Relaxed structures from a DFT study of Ni at the Σ5 (001) twist grain boundary in fcc Rh

They can include metastable forms and reference structures, such as a clean host or a free molecule. Learned potentials proposed many of the starting structures, and made any amorphous part.

A periodic cell (NiRh149, net moment 1.8 μB), relaxed in r2SCAN with the first 20 atoms held:
150
Lattice="6.0093 6.0093 0 -6.0093 6.0093 0 -1.7949 2.9904 29.013" pbc="T T T"
Rh 1.199 3.612 0.053
Rh 1.199 9.621 0.053
Rh -1.803 6.61 1.849
Rh 4.206 6.611 1.849
Rh 0.623 1.818 2.097
Rh -0.586 4.186 2.097
Rh -4.228 5.393 2.096
Rh 1.781 5.392 2.096
Rh 0.623 7.827 2.097
Rh -3.02 9.035 2.098
Rh 2.989 9.035 2.098
Rh -0.586 10.195 2.097
Rh -1.814 4.178 28.816
Rh -4.18 5.386 28.814
Rh -3.021 7.82 28.818
Rh 2.988 7.82 28.818
Rh -5.389 9.029 28.817
Rh 0.62 9.029 28.817
Rh -1.814 10.187 28.816
Rh -4.18 11.394 28.814
Rh -1.205 2.388 3.916
Rh -2.4 4.818 3.919
Rh 3.61 4.818 3.918
Rh -0.012 6.009 3.918
Rh -3.594 7.203 3.918
Rh 2.415 7.203 3.918
Rh -1.205 8.398 3.916
Rh -0.011 12.018 3.918
Rh 1.204 3.604 3.956
Rh 1.204 9.613 3.956
Rh 0.602 1.79 5.831
Rh -0.607 4.202 5.831
Rh -4.202 5.411 5.837
Rh 1.807 5.41 5.837
Rh -1.801 6.603 5.833
Rh 4.208 6.604 5.832
Rh 0.601 7.798 5.831
Rh -2.995 9.006 5.832
Rh 3.013 9.006 5.831
Rh -0.607 10.212 5.832
Rh -1.194 2.395 7.73
Rh 1.197 3.598 7.738
Rh -2.409 4.793 7.734
Rh 0.002 5.999 7.736
Rh -3.597 7.209 7.736
Rh 2.412 7.208 7.735
Rh -1.191 8.404 7.732
Rh 1.198 9.607 7.738
Rh -2.408 10.803 7.734
Rh 0.002 12.011 7.734
Rh -0.598 4.199 9.64
Rh -4.207 5.399 9.638
Rh 1.807 5.399 9.638
Rh -1.803 6.59 9.632
Rh 4.206 6.593 9.633
Rh -5.4 7.8 9.638
Rh 0.615 7.798 9.638
Rh -3.009 9.007 9.635
Rh 3.001 9.005 9.638
Rh -0.597 10.215 9.636
Rh -1.203 2.382 11.521
Rh -2.412 4.797 11.549
Rh 0.017 5.993 11.548
Rh -3.606 7.187 11.547
Rh -1.2 8.4 11.506
Rh 1.211 9.613 11.546
Rh 1.209 3.607 11.552
Rh 2.414 7.176 11.563
Rh -2.41 10.814 11.556
Rh 0.009 12.006 11.556
Rh -0.622 4.177 13.366
Rh -1.777 6.616 13.364
Rh 4.241 6.598 13.434
Rh -5.421 7.828 13.365
Rh 0.589 7.817 13.359
Rh -2.983 8.983 13.367
Rh 3.022 8.975 13.371
Rh -0.615 10.178 13.357
Rh -4.203 5.401 13.601
Rh 1.827 5.404 13.627
Rh -1.227 2.384 15.422
Rh -1.191 8.417 15.412
Rh 0.02 4.831 15.649
Rh 1.259 7.183 15.643
Rh -3.613 9.655 15.649
Rh -0.019 10.88 15.633
Rh -2.42 5.992 15.657
Rh -4.785 7.211 15.656
Rh 2.369 9.642 15.651
Ni -2.44 11.993 15.683
Rh -1.8 4.194 17.463
Rh -4.216 5.414 17.5
Rh 1.82 5.421 17.501
Rh -0.594 6.632 17.459
Rh -2.988 7.826 17.464
Rh 3.017 7.82 17.464
Rh -5.418 9.018 17.463
Rh 0.582 9.022 17.453
Rh -1.804 10.22 17.464
Rh -0.624 12.639 17.455
Rh -1.2 2.41 19.379
Rh -0.005 4.811 19.373
Rh -2.394 6.017 19.374
Rh -4.811 7.224 19.374
Rh 1.202 7.226 19.376
Rh -1.197 8.418 19.377
Rh -3.601 9.613 19.376
Rh 2.404 9.616 19.378
Rh -0.011 10.822 19.376
Rh -2.395 12.029 19.378
Rh -1.801 4.213 21.274
Rh -4.202 5.407 21.275
Rh 1.802 5.414 21.277
Rh -0.597 6.619 21.277
Rh -3.008 7.806 21.273
Rh 3.007 7.811 21.276
Rh -5.407 9.023 21.277
Rh 0.601 9.023 21.279
Rh -1.808 10.218 21.276
Rh -0.592 12.622 21.28
Rh 0.007 4.809 23.181
Rh -2.401 6.005 23.18
Rh -4.806 7.217 23.181
Rh 1.202 7.219 23.18
Rh -7.214 8.414 23.176
Rh -1.207 8.414 23.177
Rh -3.605 9.615 23.177
Rh 2.407 9.615 23.179
Rh 0.008 10.817 23.18
Rh -2.401 12.014 23.18
Rh -1.791 4.207 25.081
Rh -4.206 5.415 25.081
Rh -0.6 6.608 25.078
Rh -3 7.803 25.079
Rh 3.01 7.803 25.078
Rh -5.414 9.01 25.083
Rh 0.596 9.01 25.082
Rh -1.792 10.215 25.08
Rh -4.206 11.425 25.08
Rh -0.599 12.617 25.078
Rh 0 4.816 26.996
Rh -2.388 6.009 26.995
Rh -4.817 7.203 26.995
Rh 1.193 7.202 26.996
Rh -7.205 8.395 26.997
Rh -1.195 8.396 26.996
Rh -3.602 9.61 26.958
Rh 2.407 9.61 26.957
Rh 0 10.826 26.997
Rh -2.388 12.018 26.995

A slab (NiRh149, net moment 2 μB), relaxed in r2SCAN with the first 20 atoms held:
150
Lattice="6.0093 6.0093 0 -6.0093 6.0093 0 0 0 39.71" pbc="T T F"
Rh 0.605 3.029 19.661
Rh -1.831 4.188 19.656
Rh 4.178 4.187 19.656
Rh -4.195 5.39 19.652
Rh 1.814 5.39 19.652
Rh -3.036 7.826 19.664
Rh 2.973 7.825 19.664
Rh 0.605 9.038 19.661
Rh -0.605 6.606 19.913
Rh 5.404 6.606 19.913
Rh -3.582 3.59 21.702
Rh 2.427 3.589 21.702
Rh -1.147 4.804 21.945
Rh -2.357 7.175 21.948
Rh 3.652 7.175 21.948
Rh -1.147 10.813 21.945
Rh 0.012 2.368 21.956
Rh -4.791 6.016 21.954
Rh 1.218 6.016 21.954
Rh 0.012 8.377 21.956
Rh 1.189 1.203 6.488
Rh -1.214 2.405 6.488
Rh 2.391 3.607 6.488
Rh -0.012 4.809 6.488
Rh -2.416 6.011 6.488
Rh 3.594 6.011 6.488
Rh 1.189 7.212 6.488
Rh -1.214 8.414 6.488
Rh 2.391 9.616 6.489
Rh -0.012 10.818 6.488
Rh 0.589 3.006 8.31
Rh -1.815 4.208 8.309
Rh 4.194 4.208 8.309
Rh -4.219 5.409 8.31
Rh 1.79 5.409 8.31
Rh -0.613 6.611 8.31
Rh 5.396 6.611 8.31
Rh -3.017 7.813 8.31
Rh 2.993 7.813 8.31
Rh 0.589 9.015 8.31
Rh 1.189 1.202 10.217
Rh -1.213 2.405 10.217
Rh 2.392 3.607 10.215
Rh -0.013 4.808 10.217
Rh -2.415 6.012 10.217
Rh 3.594 6.012 10.217
Rh 1.189 7.211 10.217
Rh -1.213 8.414 10.217
Rh 2.392 9.616 10.215
Rh -0.013 10.818 10.217
Rh 0.588 3.005 12.125
Rh -1.814 4.207 12.125
Rh 4.195 4.207 12.125
Rh -4.219 5.41 12.125
Rh 1.791 5.41 12.125
Rh -0.613 6.611 12.129
Rh 5.397 6.611 12.129
Rh -3.016 7.812 12.125
Rh 2.993 7.812 12.125
Rh 0.588 9.015 12.125
Rh 1.191 1.208 14.024
Rh -1.219 2.404 14.024
Rh 2.392 3.606 14.021
Rh -0.006 4.809 14.024
Rh -2.415 6.003 14.024
Rh 3.594 6.003 14.024
Rh 1.191 7.218 14.024
Rh -1.219 8.413 14.024
Rh 2.392 9.616 14.021
Rh -0.006 10.818 14.024
Rh 0.581 3.002 15.923
Rh -1.806 4.208 15.922
Rh 4.203 4.208 15.922
Rh -4.219 5.417 15.924
Rh 1.79 5.417 15.924
Rh -0.613 6.611 15.922
Rh 5.397 6.611 15.922
Rh -3.014 7.805 15.923
Rh 2.996 7.805 15.923
Rh 0.582 9.011 15.922
Rh 1.179 1.198 17.841
Rh -1.209 2.391 17.84
Rh 2.392 3.604 17.8
Rh -0.015 4.82 17.837
Rh -2.4 6.014 17.839
Rh 3.609 6.013 17.839
Rh 1.179 7.208 17.841
Rh -1.209 8.401 17.839
Rh 2.392 9.613 17.8
Rh -0.015 10.829 17.837
Rh -0.57 0.582 23.809
Rh -1.785 2.991 23.77
Rh 0.645 4.186 23.772
Rh -2.977 5.379 23.77
Rh 3.033 5.38 23.771
Rh -0.57 6.591 23.81
Rh -4.171 7.808 23.774
Rh 1.837 7.808 23.775
Rh -1.785 9.001 23.77
Rh 0.644 10.196 23.771
Rh 0.033 2.394 25.685
Rh -3.575 3.589 25.685
Rh 2.436 3.588 25.686
Rh -1.173 4.782 25.685
Rh -4.769 5.99 25.685
Rh 1.241 5.99 25.686
Rh -2.38 7.195 25.685
Rh 3.63 7.196 25.685
Rh 0.031 8.404 25.685
Rh -1.173 10.793 25.684
Rh -0.567 0.587 27.587
Rh -1.772 2.981 27.579
Rh 0.633 4.194 27.581
Rh -2.97 5.388 27.584
Rh 3.043 5.392 27.582
Rh -0.571 6.592 27.584
Rh -4.178 7.793 27.583
Rh 1.827 7.796 27.581
Rh -1.772 8.991 27.579
Rh 0.63 10.207 27.583
Rh 0.028 2.384 29.491
Rh -3.571 3.591 29.487
Rh 2.435 3.589 29.488
Rh -1.17 4.79 29.492
Rh -4.775 5.992 29.499
Rh 1.234 5.992 29.492
Rh -2.376 7.197 29.491
Rh 3.635 7.194 29.492
Rh 0.031 8.395 29.492
Rh -1.168 10.796 29.49
Rh -0.575 0.584 31.398
Rh -1.771 2.989 31.399
Rh 0.634 4.195 31.395
Rh -2.969 5.391 31.396
Rh 3.027 5.393 31.398
Rh -0.562 6.591 31.399
Rh -4.173 7.8 31.397
Rh 1.833 7.787 31.396
Rh -1.771 8.998 31.399
Rh 0.632 10.192 31.396
Ni 1.232 5.992 33.102
Rh 0.031 2.388 33.211
Rh -3.574 3.587 33.211
Rh 2.424 3.604 33.215
Rh -1.155 4.801 33.214
Rh -4.777 5.991 33.212
Rh -2.37 7.195 33.211
Rh 3.622 7.183 33.214
Rh 0.043 8.38 33.214
Rh -1.171 10.798 33.211

A slab (NiRh149, net moment 4.2 μB), relaxed in r2SCAN with the first 20 atoms held:
150
Lattice="6.0093 6.0093 0 -6.0093 6.0093 0 0 0 39.71" pbc="T T F"
Rh 0.605 3.029 19.661
Rh -1.831 4.188 19.656
Rh 4.178 4.187 19.656
Rh -4.195 5.39 19.652
Rh 1.814 5.39 19.652
Rh -3.036 7.826 19.664
Rh 2.973 7.825 19.664
Rh 0.605 9.038 19.661
Rh -0.605 6.606 19.913
Rh 5.404 6.606 19.913
Rh -3.582 3.59 21.702
Rh 2.427 3.589 21.702
Rh -1.147 4.804 21.945
Rh -2.357 7.175 21.948
Rh 3.652 7.175 21.948
Rh -1.147 10.813 21.945
Rh 0.012 2.368 21.956
Rh -4.791 6.016 21.954
Rh 1.218 6.016 21.954
Rh 0.012 8.377 21.956
Rh 1.184 1.212 6.498
Rh -1.213 2.404 6.499
Rh 2.378 3.649 6.528
Rh 0.031 4.821 6.527
Rh -2.405 6.015 6.497
Rh 3.552 5.997 6.527
Rh 1.204 7.168 6.527
Rh -1.213 8.413 6.5
Rh 2.398 9.605 6.498
Rh -0.021 10.812 6.497
Rh 0.599 3.016 8.326
Rh -1.813 4.207 8.314
Rh 4.184 4.216 8.325
Rh -4.218 5.409 8.313
Ni 1.791 5.409 8.342
Rh -0.602 6.602 8.326
Rh 5.395 6.611 8.315
Rh -3.015 7.814 8.314
Rh 2.984 7.801 8.326
Rh 0.589 9.012 8.314
Rh 1.19 1.201 10.222
Rh -1.212 2.404 10.221
Rh 2.389 3.614 10.211
Rh -0.003 4.808 10.213
Rh -2.414 6.01 10.222
Rh 3.585 6.01 10.213
Rh 1.193 7.202 10.213
Rh -1.212 8.414 10.222
Rh 2.392 9.615 10.22
Rh -0.013 10.817 10.223
Rh 0.589 3.005 12.126
Rh -1.81 4.206 12.123
Rh 4.195 4.207 12.126
Rh -4.218 5.409 12.128
Rh 1.791 5.409 12.123
Rh -0.611 6.61 12.13
Rh 5.394 6.611 12.128
Rh -3.015 7.814 12.123
Rh 2.994 7.811 12.126
Rh 0.589 9.011 12.123
Rh 1.186 1.206 14.021
Rh -1.219 2.403 14.027
Rh 2.392 3.605 14.021
Rh -0.006 4.809 14.024
Rh -2.417 6.008 14.021
Rh 3.595 6.002 14.024
Rh 1.192 7.218 14.023
Rh -1.219 8.413 14.027
Rh 2.397 9.617 14.018
Rh -0.003 10.812 14.022
Rh 0.581 3.001 15.922
Rh -1.806 4.209 15.923
Rh 4.204 4.207 15.922
Rh -4.219 5.416 15.922
Rh 1.79 5.416 15.923
Rh -0.613 6.612 15.922
Rh 5.397 6.609 15.923
Rh -3.015 7.804 15.924
Rh 2.997 7.805 15.923
Rh 0.583 9.011 15.924
Rh 1.179 1.198 17.841
Rh -1.209 2.391 17.841
Rh 2.391 3.603 17.8
Rh -0.015 4.821 17.836
Rh -2.401 6.013 17.838
Rh 3.609 6.012 17.838
Rh 1.18 7.208 17.841
Rh -1.208 8.4 17.841
Rh 2.392 9.613 17.8
Rh -0.014 10.829 17.837
Rh -0.57 0.582 23.81
Rh -1.785 2.991 23.771
Rh 0.644 4.186 23.772
Rh -2.976 5.379 23.771
Rh 3.033 5.38 23.771
Rh -0.57 6.591 23.81
Rh -4.171 7.808 23.774
Rh 1.838 7.808 23.774
Rh -1.785 9.001 23.771
Rh 0.644 10.195 23.772
Rh 0.032 2.394 25.685
Rh -3.573 3.589 25.686
Rh 2.436 3.589 25.686
Rh -1.173 4.783 25.685
Rh -4.768 5.99 25.685
Rh 1.241 5.99 25.685
Rh -2.379 7.196 25.686
Rh 3.63 7.196 25.685
Rh 0.032 8.404 25.685
Rh -1.173 10.792 25.685
Rh -0.569 0.584 27.584
Rh -1.771 2.981 27.581
Rh 0.633 4.195 27.581
Rh -2.968 5.391 27.581
Rh 3.041 5.391 27.581
Rh -0.569 6.593 27.584
Rh -4.181 7.795 27.581
Rh 1.828 7.795 27.581
Rh -1.772 8.991 27.581
Rh 0.633 10.204 27.581
Rh 0.032 2.387 29.493
Rh -3.574 3.588 29.489
Rh 2.435 3.588 29.489
Rh -1.171 4.79 29.493
Rh -4.775 5.992 29.493
Rh 1.234 5.992 29.493
Rh -2.373 7.194 29.493
Rh 3.636 7.194 29.493
Rh 0.031 8.396 29.493
Rh -1.171 10.799 29.493
Rh -0.569 0.584 31.399
Rh -1.771 2.989 31.397
Rh 0.632 4.188 31.397
Rh -2.974 5.391 31.397
Rh 3.035 5.391 31.397
Rh -0.569 6.593 31.399
Rh -4.174 7.795 31.397
Rh 1.835 7.795 31.397
Rh -1.771 8.998 31.397
Rh 0.632 10.197 31.397
Rh 0.031 2.387 33.219
Rh -3.574 3.588 33.219
Rh 2.435 3.588 33.219
Rh -1.171 4.79 33.219
Rh -4.777 5.992 33.219
Rh 1.233 5.992 33.219
Rh -2.372 7.194 33.219
Rh 3.638 7.194 33.219
Rh 0.031 8.396 33.219
Rh -1.171 10.799 33.219

A slab (NiRh150, net moment 2.8 μB), relaxed in r2SCAN with the first 20 atoms held:
151
Lattice="6.0093 6.0093 0 -6.0093 6.0093 0 0 0 39.71" pbc="T T F"
Rh 0.605 3.029 19.661
Rh -1.831 4.188 19.656
Rh 4.178 4.187 19.656
Rh -4.195 5.39 19.652
Rh 1.814 5.39 19.652
Rh -3.036 7.826 19.664
Rh 2.973 7.825 19.664
Rh 0.605 9.038 19.661
Rh -0.605 6.606 19.913
Rh 5.404 6.606 19.913
Rh -3.582 3.59 21.702
Rh 2.427 3.589 21.702
Rh -1.147 4.804 21.945
Rh -2.357 7.175 21.948
Rh 3.652 7.175 21.948
Rh -1.147 10.813 21.945
Rh 0.012 2.368 21.956
Rh -4.791 6.016 21.954
Rh 1.218 6.016 21.954
Rh 0.012 8.377 21.956
Rh 1.19 1.202 6.488
Rh -1.213 2.404 6.488
Rh 2.392 3.606 6.488
Rh -0.011 4.808 6.488
Rh -2.415 6.01 6.488
Rh 3.595 6.01 6.488
Rh 1.19 7.211 6.488
Rh -1.213 8.413 6.488
Rh 2.393 9.615 6.488
Rh -0.011 10.817 6.488
Rh 0.59 3.005 8.309
Rh -1.814 4.207 8.309
Rh 4.195 4.207 8.309
Rh -4.218 5.408 8.309
Rh 1.791 5.408 8.309
Rh -0.612 6.61 8.309
Rh 5.397 6.61 8.309
Rh -3.016 7.812 8.309
Rh 2.994 7.812 8.309
Rh 0.59 9.014 8.309
Rh 1.19 1.201 10.216
Rh -1.212 2.404 10.216
Rh 2.393 3.606 10.215
Rh -0.012 4.807 10.217
Rh -2.414 6.011 10.216
Rh 3.595 6.011 10.216
Rh 1.19 7.21 10.216
Rh -1.212 8.413 10.216
Rh 2.393 9.615 10.215
Rh -0.012 10.817 10.216
Rh 0.589 3.005 12.125
Rh -1.813 4.206 12.125
Rh 4.196 4.207 12.125
Rh -4.218 5.409 12.124
Rh 1.792 5.409 12.124
Rh -0.612 6.61 12.129
Rh 5.397 6.61 12.129
Rh -3.015 7.811 12.124
Rh 2.994 7.811 12.124
Rh 0.589 9.014 12.125
Rh 1.191 1.208 14.023
Rh -1.218 2.403 14.024
Rh 2.393 3.606 14.021
Rh -0.005 4.808 14.024
Rh -2.415 6.003 14.024
Rh 3.595 6.003 14.024
Rh 1.191 7.217 14.023
Rh -1.218 8.412 14.024
Rh 2.393 9.615 14.021
Rh -0.005 10.817 14.024
Rh 0.582 3.002 15.922
Rh -1.805 4.207 15.922
Rh 4.204 4.207 15.921
Rh -4.219 5.416 15.923
Rh 1.79 5.416 15.923
Rh -0.612 6.611 15.921
Rh 5.398 6.611 15.921
Rh -3.013 7.804 15.923
Rh 2.996 7.804 15.923
Rh 0.582 9.011 15.922
Rh 1.179 1.198 17.841
Rh -1.208 2.391 17.84
Rh 2.392 3.604 17.8
Rh -0.014 4.82 17.837
Rh -2.4 6.013 17.839
Rh 3.609 6.013 17.839
Rh 1.179 7.207 17.841
Rh -1.208 8.4 17.84
Rh 2.392 9.613 17.8
Rh -0.014 10.829 17.837
Rh -0.569 0.582 23.809
Rh -1.784 2.99 23.771
Rh 0.644 4.186 23.772
Rh -2.977 5.378 23.769
Rh 3.033 5.381 23.77
Rh -0.572 6.592 23.809
Rh -4.17 7.808 23.774
Rh 1.837 7.809 23.773
Rh -1.784 9.002 23.77
Rh 0.644 10.195 23.772
Rh 0.032 2.395 25.685
Rh -3.572 3.589 25.685
Rh 2.435 3.588 25.685
Rh -1.172 4.784 25.685
Rh -4.767 5.991 25.684
Rh 1.242 5.989 25.684
Rh -2.379 7.196 25.689
Rh 3.63 7.196 25.688
Rh 0.032 8.403 25.684
Rh -1.173 10.792 25.684
Rh -0.569 0.585 27.585
Rh -1.77 2.981 27.582
Rh 0.633 4.195 27.583
Rh -2.967 5.391 27.583
Rh 3.04 5.392 27.582
Rh -0.57 6.592 27.586
Rh -4.18 7.796 27.582
Rh 1.828 7.794 27.582
Rh -1.772 8.991 27.583
Rh 0.633 10.205 27.581
Rh 0.03 2.391 29.5
Rh -3.569 3.602 29.479
Rh 2.431 3.587 29.496
Rh -1.165 4.791 29.5
Rh -4.787 5.998 29.484
Rh 1.236 5.988 29.5
Rh -2.374 7.194 29.495
Rh 3.636 7.194 29.494
Rh 0.045 8.392 29.483
Rh -1.177 10.787 29.482
Rh -0.571 0.58 31.394
Rh -1.776 2.987 31.398
Rh 0.632 4.188 31.41
Rh -2.975 5.391 31.396
Rh 3.039 5.391 31.401
Rh -0.571 6.598 31.4
Rh -4.172 7.791 31.401
Rh 1.836 7.799 31.392
Rh -1.767 8.998 31.392
Rh 0.632 10.199 31.389
Rh -3.579 3.593 33.217
Rh -1.196 4.8 33.249
Rh -4.782 5.987 33.217
Rh -2.371 7.196 33.219
Rh 3.638 7.194 33.218
Rh 0.037 8.401 33.216
Rh -1.165 10.795 33.217
Rh 0.024 2.364 33.251
Rh 2.453 3.582 33.255
Rh 1.242 6.013 33.251
Ni 0.629 4.19 34.77
